Relaxed structures from a DFT study of a free-standing 1.12 nm thick (101) film of CuAl2 (I4/mcm); 18 atomic layers, both faces Al-terminated and cut 0.34 Å above the next Cu layer

They can include metastable forms, forms that only their symmetry keeps from distorting, and reference structures, such as a clean host or a free molecule. Many lattices were held, and may come from another functional.

A film (12 Al and 6 Cu atoms), relaxed in PBEsol:
18
Lattice="4.8699 0 0 1.1798 4.7248 0 0 0 25" pbc="T T F"
Al 4.281 1.76 7.536
Cu 1.821 1.454 7.803
Al 1.821 3.963 8.13
Al 4.312 4.593 9.31
Cu 3.074 2.41 9.704
Al 0.658 1.747 10.052
Al 1.84 4.043 11.221
Cu 4.275 3.359 11.556
Al 3.022 1.146 11.891
Al 0.657 1.744 13.095
Cu 5.455 4.256 13.432
Al 3.019 3.57 13.765
Al 3.022 1.144 14.937
Cu 0.606 0.48 15.283
Al 5.419 3.021 15.677
Al 3.041 3.651 16.857
Cu 1.859 1.434 17.184
Al 4.27 1.125 17.45

A film (12 Al and 6 Cu atoms), relaxed in PBEsol:
18
Lattice="4.8699 0 0 1.1798 4.7248 0 0 0 25" pbc="T T F"
Al 4.276 1.709 7.55
Cu 1.817 1.42 7.816
Al 1.816 3.928 8.148
Al 4.307 4.566 9.324
Cu 3.076 2.383 9.713
Al 0.658 1.728 10.063
Al 1.844 4.025 11.229
Cu 4.276 3.347 11.564
Al 3.026 1.135 11.902
Al 0.664 1.747 13.098
Cu 5.463 4.26 13.436
Al 3.026 3.582 13.771
Al 3.032 1.154 14.937
Cu 0.614 0.499 15.287
Al 5.433 3.041 15.676
Al 3.054 3.679 16.852
Cu 1.873 1.462 17.184
Al 4.284 1.173 17.45

A film (12 Al and 6 Cu atoms), relaxed in r2SCAN:
18
Lattice="4.8699 0 0 1.1798 4.7248 0 0 0 25" pbc="T T F"
Al 4.249 1.603 7.558
Cu 1.795 1.421 7.821
Al 1.795 3.928 8.205
Al 4.275 4.575 9.355
Cu 3.071 2.384 9.711
Al 0.642 1.735 10.058
Al 1.842 4.021 11.232
Cu 4.274 3.347 11.567
Al 3.025 1.139 11.91
Al 0.665 1.743 13.09
Cu 5.466 4.26 13.433
Al 3.028 3.586 13.768
Al 3.048 1.147 14.942
Cu 0.62 0.498 15.289
Al 5.465 3.032 15.645
Al 3.074 3.679 16.795
Cu 1.895 1.461 17.179
Al 4.311 1.279 17.442
